Relaxed structures: R-3m SrZrN2(10-14) on Fd-3m Y2Ti2O7(110)

3 cells of SrZrN2(10-14) on 1 of Y2Ti2O7(110), with [20-2-1] along [1-10]; the film is strained by +0.7% and −0.3% in the plane and +0.1% along its normal. The learned potential PET-MAD placed the film on the substrate, for up to three pairs of terminations. DFT then relaxed up to 6 Å on each side of the interface, with the rest of the substrate held and the rest of the film rigid, and the same atoms of each slab alone.

The interface (60 N, 84 O, 30 Sr, 24 Ti, 24 Y and 30 Zr atoms), relaxed in r2SCAN+rVV10:
252
Lattice="7.1271 0 0 0 10.0793 0 0 0 60.48" pbc="T T F"
O 2 2.576 7.303
O 5.124 2.575 7.299
Y 7.125 4.025 7.62
Ti 3.562 3.559 7.656
O 2.16 5.068 7.837
O 4.972 5.071 7.837
O 0.002 5.932 8.923
O 3.562 0.152 9.244
O 3.564 7.019 9.235
O 0 9.928 9.194
Y 1.793 1.359 9.277
Y 5.333 1.358 9.277
O 7.126 2.785 9.315
Ti 1.869 6.147 9.328
Ti 5.257 6.149 9.327
O 3.563 3.017 9.372
O 1.45 7.645 10.588
O 5.677 7.645 10.588
O 2 5.03 10.759
O 5.125 5.031 10.758
Y 3.565 8.757 10.777
Ti 0 8.946 10.758
Ti 3.565 3.728 11.232
Y 0.001 3.649 11.274
O 1.444 0.04 11.389
O 5.68 0.04 11.386
O 2.118 2.55 11.434
O 5.01 2.55 11.434
O 3.563 4.652 12.829
Y 5.402 6.449 12.834
Y 1.722 6.451 12.832
O 3.562 7.64 12.772
O 7.126 8.039 12.835
O 3.566 0.519 12.898
Ti 1.795 1.181 12.867
Ti 5.347 1.183 12.868
O 0 2.076 12.88
O 7.125 5.097 12.886
O 1.461 0 14.312
O 5.666 0 14.312
O 2.103 2.52 14.312
O 5.024 2.52 14.312
Y 0 3.78 14.633
Ti 3.564 3.78 14.633
Ti 0 8.819 14.633
Y 3.564 8.819 14.633
O 2.103 5.04 14.954
O 5.024 5.04 14.954
O 1.461 7.559 14.954
O 5.666 7.559 14.954
O 3.564 0 16.415
Y 1.782 1.26 16.415
Y 5.345 1.26 16.415
O 0 2.52 16.415
O 3.564 2.974 16.415
O 0 5.494 16.415
Ti 1.782 6.3 16.415
Ti 5.345 6.3 16.415
O 3.564 7.106 16.415
O 0 9.625 16.415
O 2.103 5.04 17.876
O 5.024 5.04 17.876
O 1.461 7.559 17.876
O 5.666 7.559 17.876
Y 0 3.78 18.197
Ti 3.564 3.78 18.197
Ti 0 8.819 18.197
Y 3.564 8.819 18.197
O 1.461 0 18.518
O 5.666 0 18.518
O 2.103 2.52 18.518
O 5.024 2.52 18.518
O 3.564 0.454 19.979
Ti 1.782 1.26 19.979
Ti 5.345 1.26 19.979
O 0 2.066 19.979
O 3.564 4.586 19.979
O 0 5.04 19.979
Y 1.782 6.3 19.979
Y 5.345 6.3 19.979
O 3.564 7.559 19.979
O 0 8.013 19.979
O 1.461 0 21.44
O 5.666 0 21.44
O 2.103 2.52 21.44
O 5.024 2.52 21.44
Y 0 3.78 21.76
Ti 3.564 3.78 21.76
Ti 0 8.819 21.76
Y 3.564 8.819 21.76
O 2.103 5.04 22.081
O 5.024 5.04 22.081
O 1.461 7.559 22.081
O 5.666 7.559 22.081
O 3.579 0.065 23.481
Y 5.349 1.337 23.473
Y 1.853 1.407 23.548
O 7.124 5.536 23.513
Ti 1.774 6.241 23.51
Ti 5.355 6.237 23.516
O 3.565 7.097 23.499
O 0.006 2.603 23.623
O 3.59 2.987 23.56
O 7.103 9.705 23.554
O 1.453 7.616 24.911
O 5.677 7.608 24.896
O 2.116 5.085 24.994
O 5.029 5.09 25.051
Y 3.597 8.699 25.097
Ti 7.108 8.763 25.267
Y 7.121 3.742 25.58
O 1.598 10.073 25.62
O 5.58 0.04 25.682
Ti 3.562 3.93 25.652
O 2.098 2.61 25.793
O 5.049 2.656 25.908
Y 1.748 6.52 26.948
Ti 1.744 1.112 27.025
O 3.618 7.738 26.957
O 7.067 8.075 26.983
Ti 5.443 1.174 27.099
Y 5.384 6.409 27.075
O 3.493 4.849 27.232
O 0.052 2.058 27.269
O 0.066 5.105 27.276
O 3.579 0.943 27.455
O 1.437 0.092 28.584
O 5.674 0.116 28.698
Y 3.632 8.981 28.799
O 1.651 7.586 28.867
O 5.462 7.521 29.01
Ti 0.002 8.753 29.035
Sr 0.834 3.85 29.42
N 7.078 8.868 30.849
N 6.785 2.232 30.948
Sr 1.853 0.723 30.957
N 6.781 5.426 30.96
Zr 5.382 0.654 31.15
Sr 1.884 6.942 31.056
Zr 5.376 7 31.117
N 3.81 8.935 31.113
N 3.904 2.117 31.3
Zr 5.234 3.832 31.311
N 3.915 5.539 31.334
N 5.348 0.465 33.289
N 5.329 7.24 33.323
Sr 0.282 2.227 33.433
N 5.288 3.838 33.376
Sr 0.282 5.453 33.441
Sr 0.252 8.881 33.442
Zr 3.784 8.866 33.434
Zr 3.696 2.158 33.536
N 2.249 0.503 33.632
Zr 3.722 5.513 33.55
N 2.265 7.194 33.652
N 2.281 3.84 33.752
N 3.7 2.16 35.765
N 3.7 5.52 35.765
N 3.7 8.88 35.765
Zr 2.172 0.472 35.918
Sr 5.729 0.487 35.927
Zr 2.172 3.832 35.918
Sr 5.729 3.846 35.927
Zr 2.172 7.192 35.918
Sr 5.729 7.206 35.927
N 0.627 2.178 36.088
N 0.627 5.537 36.088
N 0.627 8.897 36.088
N 2.084 0.48 38.206
N 2.084 3.84 38.206
N 2.084 7.2 38.206
Zr 0.556 2.152 38.358
Sr 4.113 2.167 38.368
Zr 0.556 5.512 38.358
Sr 4.113 5.526 38.368
Zr 0.556 8.872 38.358
Sr 4.113 8.886 38.368
N 6.138 0.498 38.528
N 6.138 3.858 38.528
N 6.138 7.217 38.528
N 0.468 2.16 40.646
N 0.468 5.52 40.646
N 0.468 8.88 40.646
Sr 2.497 0.487 40.808
Zr 6.067 0.472 40.799
Sr 2.497 3.846 40.808
Zr 6.067 3.832 40.799
Sr 2.497 7.206 40.808
Zr 6.067 7.192 40.799
N 4.522 2.178 40.969
N 4.522 5.537 40.969
N 4.522 8.897 40.969
N 5.979 0.48 43.087
N 5.979 3.84 43.087
N 5.979 7.2 43.087
Sr 0.88 2.167 43.249
Zr 4.451 2.152 43.24
Sr 0.88 5.526 43.249
Zr 4.451 5.512 43.24
Sr 0.88 8.886 43.249
Zr 4.451 8.872 43.24
N 2.905 0.498 43.409
N 2.905 3.858 43.409
N 2.905 7.217 43.409
N 4.362 2.16 45.527
N 4.362 5.52 45.527
N 4.362 8.88 45.527
Zr 2.834 0.472 45.68
Sr 6.391 0.487 45.689
Zr 2.834 3.832 45.68
Sr 6.391 3.846 45.689
Zr 2.834 7.192 45.68
Sr 6.391 7.206 45.689
N 1.289 2.178 45.85
N 1.289 5.537 45.85
N 1.289 8.897 45.85
N 2.746 0.48 47.968
N 2.746 3.84 47.968
N 2.746 7.2 47.968
Zr 1.218 2.152 48.121
Sr 4.775 2.167 48.13
Zr 1.218 5.512 48.121
Sr 4.775 5.526 48.13
Zr 1.218 8.872 48.121
Sr 4.775 8.886 48.13
N 6.8 0.498 48.291
N 6.8 3.858 48.291
N 6.8 7.217 48.291
N 1.126 2.165 50.419
N 1.126 5.525 50.419
N 1.126 8.884 50.419
Sr 3.114 0.482 50.541
Sr 3.114 3.842 50.541
Sr 3.114 7.201 50.541
Zr 6.787 0.485 50.574
Zr 6.787 3.845 50.574
Zr 6.787 7.204 50.574
N 5.17 2.167 50.697
N 5.17 5.526 50.697
N 5.17 8.886 50.697
N 6.627 0.483 52.772
Zr 5.048 2.164 52.777
N 6.627 3.843 52.772
Zr 5.048 5.524 52.777
N 6.627 7.202 52.772
Zr 5.048 8.884 52.777
N 3.597 0.48 52.984
N 3.597 3.84 52.984
N 3.597 7.2 52.984
Sr 1.488 2.161 53.2
Sr 1.488 5.521 53.2
Sr 1.488 8.881 53.2

The strained slab of R-3m SrZrN2(10-14) alone (60 N, 30 Sr and 30 Zr atoms), relaxed in r2SCAN+rVV10:
120
Lattice="7.1271 0 0 0 10.0793 0 0 0 35.84" pbc="T T F"
Sr 1.948 0.458 6.739
Sr 1.947 3.818 6.739
Sr 1.948 7.178 6.739
N 6.938 2.138 6.952
N 6.938 5.498 6.952
N 6.938 8.858 6.952
Zr 5.503 0.459 7.162
N 3.912 2.138 7.17
Zr 5.502 3.819 7.162
N 3.913 5.498 7.17
Zr 5.503 7.179 7.162
N 3.912 8.857 7.17
N 5.375 0.459 9.238
N 5.374 3.819 9.238
N 5.375 7.179 9.238
Sr 0.315 2.138 9.394
Zr 3.768 2.138 9.359
Sr 0.315 5.498 9.394
Zr 3.768 5.497 9.359
Sr 0.316 8.858 9.394
Zr 3.769 8.857 9.359
N 2.302 0.458 9.52
N 2.302 3.818 9.521
N 2.302 7.178 9.52
N 3.743 2.139 11.659
N 3.743 5.499 11.659
N 3.743 8.859 11.659
Zr 2.215 0.451 11.812
Sr 5.772 0.466 11.821
Zr 2.215 3.811 11.812
Sr 5.772 3.825 11.821
Zr 2.215 7.171 11.812
Sr 5.772 7.185 11.821
N 0.67 2.157 11.982
N 0.67 5.516 11.982
N 0.67 8.876 11.982
N 2.127 0.46 14.1
N 2.127 3.819 14.1
N 2.127 7.179 14.1
Zr 0.599 2.131 14.253
Sr 4.155 2.146 14.262
Zr 0.599 5.491 14.253
Sr 4.155 5.505 14.262
Zr 0.599 8.851 14.253
Sr 4.155 8.865 14.262
N 6.181 0.477 14.422
N 6.181 3.837 14.422
N 6.181 7.196 14.422
N 0.511 2.139 16.54
N 0.511 5.499 16.54
N 0.511 8.859 16.54
Sr 2.539 0.466 16.702
Zr 6.11 0.451 16.693
Sr 2.539 3.825 16.702
Zr 6.11 3.811 16.693
Sr 2.539 7.185 16.702
Zr 6.11 7.171 16.693
N 4.564 2.157 16.863
N 4.564 5.516 16.863
N 4.564 8.876 16.863
N 6.022 0.46 18.981
N 6.022 3.819 18.981
N 6.022 7.179 18.981
Sr 0.923 2.146 19.143
Zr 4.494 2.131 19.134
Sr 0.923 5.505 19.143
Zr 4.494 5.491 19.134
Sr 0.923 8.865 19.143
Zr 4.494 8.851 19.134
N 2.948 0.477 19.303
N 2.948 3.837 19.303
N 2.948 7.196 19.303
N 4.405 2.139 21.421
N 4.405 5.499 21.421
N 4.405 8.859 21.421
Zr 2.877 0.451 21.574
Sr 6.434 0.466 21.583
Zr 2.877 3.811 21.574
Sr 6.434 3.825 21.583
Zr 2.877 7.171 21.574
Sr 6.434 7.185 21.583
N 1.332 2.157 21.744
N 1.332 5.516 21.744
N 1.332 8.876 21.744
N 2.789 0.46 23.862
N 2.789 3.819 23.862
N 2.789 7.179 23.862
Zr 1.261 2.131 24.015
Sr 4.818 2.146 24.024
Zr 1.261 5.491 24.015
Sr 4.818 5.505 24.024
Zr 1.261 8.851 24.015
Sr 4.818 8.865 24.024
N 6.843 0.477 24.185
N 6.843 3.837 24.185
N 6.843 7.196 24.185
N 1.169 2.144 26.313
N 1.169 5.504 26.313
N 1.169 8.863 26.313
Sr 3.157 0.461 26.435
Sr 3.157 3.821 26.435
Sr 3.157 7.18 26.435
Zr 6.83 0.464 26.468
Zr 6.83 3.824 26.468
Zr 6.83 7.183 26.468
N 5.213 2.146 26.591
N 5.213 5.505 26.591
N 5.213 8.865 26.591
N 6.67 0.462 28.666
Zr 5.091 2.143 28.671
N 6.67 3.822 28.666
Zr 5.091 5.503 28.671
N 6.67 7.181 28.666
Zr 5.091 8.863 28.671
N 3.64 0.459 28.878
N 3.64 3.819 28.878
N 3.64 7.179 28.878
Sr 1.531 2.14 29.094
Sr 1.531 5.5 29.094
Sr 1.531 8.86 29.094
